Relaxed structures: Pm-3m Ni3Si(100) on P63/mmc Tl(10-10)

5 cells of Ni3Si(100) on 3 of Tl(10-10), with [010] along [1-210]; the film is strained by +1.2% and −4.0% in the plane and +1.6% along its normal. The learned potential PET-MAD placed the film on the substrate, for up to three pairs of terminations. DFT then relaxed up to 6 Å on each side of the interface, with the rest of the substrate held and the rest of the film rigid, and the same atoms of each slab alone.

The interface (60 Ni, 20 Si and 24 Tl atoms), relaxed in r2SCAN+rVV10:
104
Lattice="3.4989 0 0 0 16.5986 0 0 0 38.4" pbc="T T F"
Tl 1.737 4.152 7.196
Tl 1.737 9.685 7.196
Tl 1.737 15.218 7.196
Tl 3.477 1.386 8.137
Tl 3.477 6.919 8.137
Tl 3.477 12.451 8.137
Tl 3.49 4.151 10.21
Tl 3.49 9.684 10.21
Tl 3.49 15.217 10.21
Tl 1.736 1.386 11.165
Tl 1.736 6.919 11.165
Tl 1.736 12.452 11.165
Tl 1.733 9.686 13.422
Tl 1.735 15.258 13.414
Tl 1.728 4.167 13.532
Tl 3.495 1.413 14.046
Tl 3.487 6.926 14.032
Tl 3.4 12.479 13.979
Tl 0.005 9.679 16.552
Tl 0.013 15.093 16.552
Tl 2.954 4.091 16.712
Tl 1.547 12.378 16.692
Tl 1.908 1.152 16.764
Tl 1.895 7.016 16.761
Ni 2.329 9.068 18.872
Ni 0.614 10.742 18.948
Ni 0.615 14.037 18.948
Ni 2.33 15.71 18.87
Ni 0.569 0.784 18.966
Ni 2.355 2.464 18.972
Ni 0.631 4.09 19.022
Ni 2.355 5.717 18.971
Ni 0.569 7.397 18.966
Ni 2.384 12.391 19.053
Si 0.596 9.065 20.623
Si 0.596 15.715 20.622
Ni 2.344 0.744 20.677
Si 0.604 2.425 20.656
Ni 2.364 4.091 20.725
Si 0.604 5.756 20.655
Ni 2.344 7.436 20.678
Ni 2.361 10.677 20.679
Si 0.622 12.39 20.68
Ni 2.361 14.105 20.679
Ni 0.604 0.767 22.423
Ni 2.355 2.419 22.432
Ni 0.61 4.09 22.443
Ni 2.355 5.762 22.433
Ni 0.604 7.414 22.423
Ni 2.355 9.066 22.445
Ni 0.609 10.726 22.426
Ni 2.358 12.39 22.408
Ni 0.609 14.054 22.426
Ni 2.355 15.714 22.445
Ni 2.356 0.771 24.185
Si 0.607 2.431 24.185
Ni 2.356 4.091 24.185
Si 0.607 5.751 24.185
Ni 2.356 7.411 24.185
Si 0.607 9.07 24.185
Ni 2.356 10.73 24.185
Si 0.607 12.39 24.185
Ni 2.356 14.05 24.185
Si 0.607 15.71 24.185
Ni 0.607 0.771 25.942
Ni 2.356 2.431 25.942
Ni 0.607 4.091 25.942
Ni 2.356 5.751 25.942
Ni 0.607 7.411 25.942
Ni 2.356 9.07 25.942
Ni 0.607 10.73 25.942
Ni 2.356 12.39 25.942
Ni 0.607 14.05 25.942
Ni 2.356 15.71 25.942
Ni 2.355 0.771 27.689
Si 0.609 2.431 27.678
Ni 2.355 4.091 27.689
Si 0.609 5.751 27.678
Ni 2.355 7.411 27.689
Si 0.609 9.071 27.678
Ni 2.355 10.731 27.689
Si 0.609 12.391 27.678
Ni 2.355 14.05 27.689
Si 0.609 15.71 27.678
Ni 0.606 0.771 29.437
Ni 0.606 4.091 29.437
Ni 0.606 7.411 29.437
Ni 0.606 10.731 29.437
Ni 0.606 14.05 29.437
Ni 2.357 2.433 29.453
Ni 2.357 5.753 29.453
Ni 2.357 9.072 29.453
Ni 2.357 12.392 29.453
Ni 2.357 15.712 29.453
Si 0.607 2.432 31.089
Si 0.607 5.752 31.089
Si 0.607 9.072 31.089
Si 0.607 12.391 31.089
Si 0.607 15.711 31.089
Ni 2.356 0.772 31.231
Ni 2.356 4.092 31.231
Ni 2.356 7.411 31.231
Ni 2.356 10.731 31.231
Ni 2.356 14.051 31.231

The strained slab of Pm-3m Ni3Si(100) alone (60 Ni and 20 Si atoms), relaxed in r2SCAN+rVV10:
80
Lattice="3.4989 0 0 0 16.5986 0 0 0 25.6" pbc="T T F"
Ni 0.592 0.773 6.699
Ni 2.342 2.432 6.662
Ni 0.592 4.092 6.699
Ni 2.342 5.753 6.662
Ni 0.592 7.412 6.699
Ni 2.342 9.072 6.66
Ni 0.592 10.732 6.699
Ni 2.341 12.392 6.663
Ni 0.592 14.051 6.699
Ni 2.342 15.712 6.66
Si 0.593 2.433 8.333
Si 0.593 5.752 8.332
Si 0.593 9.072 8.332
Si 0.593 12.392 8.333
Si 0.593 15.711 8.332
Ni 2.342 0.772 8.373
Ni 2.341 4.092 8.373
Ni 2.342 7.413 8.373
Ni 2.341 10.73 8.373
Ni 2.341 14.053 8.373
Ni 0.592 0.773 10.116
Ni 2.342 2.432 10.11
Ni 0.592 4.092 10.116
Ni 2.342 5.752 10.11
Ni 0.592 7.412 10.116
Ni 2.342 9.072 10.112
Ni 0.592 10.732 10.116
Ni 2.342 12.392 10.11
Ni 0.592 14.051 10.116
Ni 2.342 15.711 10.112
Ni 2.342 0.772 11.867
Si 0.593 2.432 11.867
Ni 2.342 4.092 11.867
Si 0.593 5.752 11.867
Ni 2.342 7.412 11.867
Si 0.593 9.072 11.867
Ni 2.342 10.732 11.867
Si 0.593 12.391 11.867
Ni 2.342 14.051 11.867
Si 0.593 15.711 11.867
Ni 0.593 0.772 13.624
Ni 2.342 2.432 13.624
Ni 0.593 4.092 13.624
Ni 2.342 5.752 13.624
Ni 0.593 7.412 13.624
Ni 2.342 9.072 13.624
Ni 0.593 10.732 13.624
Ni 2.342 12.391 13.624
Ni 0.593 14.051 13.624
Ni 2.342 15.711 13.624
Ni 2.341 0.773 15.372
Si 0.594 2.433 15.361
Ni 2.341 4.093 15.372
Si 0.594 5.753 15.361
Ni 2.341 7.412 15.372
Si 0.594 9.072 15.361
Ni 2.341 10.732 15.372
Si 0.594 12.392 15.361
Ni 2.341 14.052 15.372
Si 0.594 15.712 15.361
Ni 0.591 0.773 17.119
Ni 2.342 2.434 17.136
Ni 0.591 4.093 17.119
Ni 2.342 5.754 17.136
Ni 0.591 7.412 17.119
Ni 2.342 9.074 17.136
Ni 0.591 10.732 17.119
Ni 2.342 12.393 17.136
Ni 0.591 14.052 17.119
Ni 2.342 15.713 17.136
Si 0.593 2.433 18.771
Si 0.593 5.753 18.771
Si 0.593 9.073 18.771
Si 0.593 12.393 18.771
Si 0.593 15.712 18.771
Ni 2.342 0.773 18.913
Ni 2.342 4.093 18.913
Ni 2.342 7.413 18.913
Ni 2.342 10.732 18.913
Ni 2.342 14.052 18.913

The interface (60 Ni, 20 Si and 24 Tl atoms), relaxed in r2SCAN+rVV10:
104
Lattice="3.4989 0 0 0 16.5986 0 0 0 38.4" pbc="T T F"
Tl 1.737 4.152 7.035
Tl 1.737 9.685 7.035
Tl 1.737 15.218 7.035
Tl 3.477 1.386 7.976
Tl 3.477 6.919 7.976
Tl 3.477 12.451 7.976
Tl 3.49 4.151 10.049
Tl 3.49 9.684 10.049
Tl 3.49 15.217 10.049
Tl 1.736 1.386 11.003
Tl 1.736 6.919 11.003
Tl 1.736 12.452 11.003
Tl 1.8 4.17 13.168
Tl 1.802 9.665 13.168
Tl 1.798 15.217 13.177
Tl 0.036 1.375 13.911
Tl 0.036 12.458 13.902
Tl 0.052 6.919 14.013
Tl 0.01 4.211 16.488
Tl 0.018 9.608 16.489
Tl 0.034 15.21 16.521
Tl 1.775 1.345 16.628
Tl 1.776 12.466 16.611
Tl 1.801 6.915 16.855
Ni 1.871 1.994 19.142
Ni 1.872 5.231 19.081
Ni 1.87 8.65 19.075
Ni 1.871 11.895 19.139
Ni 1.869 15.243 19.053
Si 0.12 0.318 19.315
Si 0.116 6.942 19.345
Si 0.12 13.569 19.314
Si 0.122 3.602 19.369
Si 0.122 10.285 19.363
Ni 1.87 0.296 20.919
Ni 1.869 6.943 20.905
Ni 0.12 8.601 20.947
Ni 1.87 13.59 20.918
Ni 0.12 15.242 20.93
Ni 0.12 1.954 20.977
Ni 1.87 3.629 20.967
Ni 0.121 5.285 20.951
Ni 1.87 10.256 20.962
Ni 0.12 11.932 20.975
Si 0.121 0.296 22.747
Ni 1.87 1.952 22.708
Ni 1.87 5.3 22.701
Si 0.12 6.944 22.748
Ni 1.87 8.587 22.7
Ni 1.87 11.933 22.706
Si 0.121 13.589 22.746
Ni 1.87 15.242 22.689
Si 0.121 3.623 22.753
Si 0.121 10.263 22.752
Ni 1.87 0.304 24.471
Ni 0.121 1.964 24.471
Ni 1.87 3.623 24.471
Ni 0.121 5.283 24.471
Ni 1.87 6.943 24.471
Ni 0.121 8.603 24.471
Ni 1.87 10.263 24.471
Ni 0.121 11.923 24.471
Ni 1.87 13.583 24.471
Ni 0.121 15.242 24.471
Si 0.121 0.304 26.228
Ni 1.87 1.964 26.228
Si 0.121 3.623 26.228
Ni 1.87 5.283 26.228
Si 0.121 6.943 26.228
Ni 1.87 8.603 26.228
Si 0.121 10.263 26.228
Ni 1.87 11.923 26.228
Si 0.121 13.583 26.228
Ni 1.87 15.242 26.228
Ni 1.869 0.304 27.972
Ni 0.12 1.964 27.971
Ni 1.869 3.624 27.972
Ni 0.12 5.283 27.971
Ni 1.869 6.944 27.972
Ni 0.12 8.603 27.971
Ni 1.869 10.263 27.972
Ni 0.12 11.923 27.971
Ni 1.869 13.583 27.972
Ni 0.12 15.242 27.971
Si 0.121 0.305 29.746
Ni 1.869 1.964 29.711
Si 0.121 3.625 29.746
Ni 1.869 5.284 29.711
Si 0.121 6.945 29.746
Ni 1.869 8.604 29.711
Si 0.121 10.264 29.746
Ni 1.869 11.923 29.711
Si 0.121 13.584 29.746
Ni 1.869 15.243 29.711
Ni 1.869 0.306 31.407
Ni 0.119 1.964 31.367
Ni 1.869 3.625 31.407
Ni 0.119 5.284 31.367
Ni 1.869 6.945 31.407
Ni 0.119 8.604 31.367
Ni 1.869 10.265 31.407
Ni 0.119 11.923 31.367
Ni 1.869 13.584 31.407
Ni 0.119 15.243 31.367

The strained slab of Pm-3m Ni3Si(100) alone (60 Ni and 20 Si atoms), relaxed in r2SCAN+rVV10:
80
Lattice="3.4989 0 0 0 16.5986 0 0 0 25.6" pbc="T T F"
Ni 1.871 1.964 6.638
Ni 1.871 5.283 6.638
Ni 1.871 8.603 6.638
Ni 1.871 11.923 6.638
Ni 1.871 15.242 6.638
Si 0.122 0.304 6.822
Si 0.122 3.623 6.822
Si 0.122 6.943 6.822
Si 0.122 10.263 6.822
Si 0.122 13.582 6.822
Ni 1.871 0.304 8.433
Ni 1.871 3.623 8.433
Ni 1.871 6.943 8.433
Ni 1.871 10.263 8.433
Ni 1.871 13.582 8.433
Ni 0.122 1.963 8.464
Ni 0.122 5.283 8.464
Ni 0.122 8.603 8.464
Ni 0.122 11.922 8.464
Ni 0.122 15.242 8.464
Ni 1.871 1.963 10.203
Ni 1.871 5.283 10.203
Ni 1.871 8.603 10.203
Ni 1.871 11.922 10.203
Ni 1.871 15.242 10.203
Si 0.122 0.303 10.262
Si 0.122 3.623 10.262
Si 0.122 6.943 10.262
Si 0.122 10.263 10.262
Si 0.122 13.582 10.262
Ni 1.871 0.303 11.978
Ni 0.122 1.963 11.978
Ni 1.871 3.623 11.978
Ni 0.122 5.283 11.978
Ni 1.871 6.943 11.978
Ni 0.122 8.603 11.978
Ni 1.871 10.263 11.978
Ni 0.122 11.922 11.978
Ni 1.871 13.582 11.978
Ni 0.122 15.242 11.978
Si 0.122 0.303 13.735
Ni 1.871 1.963 13.735
Si 0.122 3.623 13.735
Ni 1.871 5.283 13.735
Si 0.122 6.943 13.735
Ni 1.871 8.603 13.735
Si 0.122 10.263 13.735
Ni 1.871 11.922 13.735
Si 0.122 13.582 13.735
Ni 1.871 15.242 13.735
Ni 1.87 0.304 15.479
Ni 0.121 1.963 15.478
Ni 1.87 3.624 15.479
Ni 0.121 5.283 15.478
Ni 1.87 6.944 15.479
Ni 0.121 8.603 15.478
Ni 1.87 10.263 15.479
Ni 0.121 11.923 15.478
Ni 1.87 13.583 15.479
Ni 0.121 15.242 15.478
Ni 1.87 1.964 17.217
Ni 1.87 5.284 17.217
Ni 1.87 8.604 17.217
Ni 1.87 11.923 17.217
Ni 1.87 15.243 17.217
Si 0.122 0.305 17.252
Si 0.122 3.625 17.252
Si 0.122 6.944 17.252
Si 0.122 10.264 17.252
Si 0.122 13.584 17.252
Ni 1.87 0.305 18.913
Ni 0.12 1.964 18.874
Ni 1.87 3.625 18.913
Ni 0.12 5.284 18.874
Ni 1.87 6.945 18.913
Ni 0.12 8.603 18.874
Ni 1.87 10.264 18.913
Ni 0.12 11.923 18.874
Ni 1.87 13.584 18.913
Ni 0.12 15.243 18.874
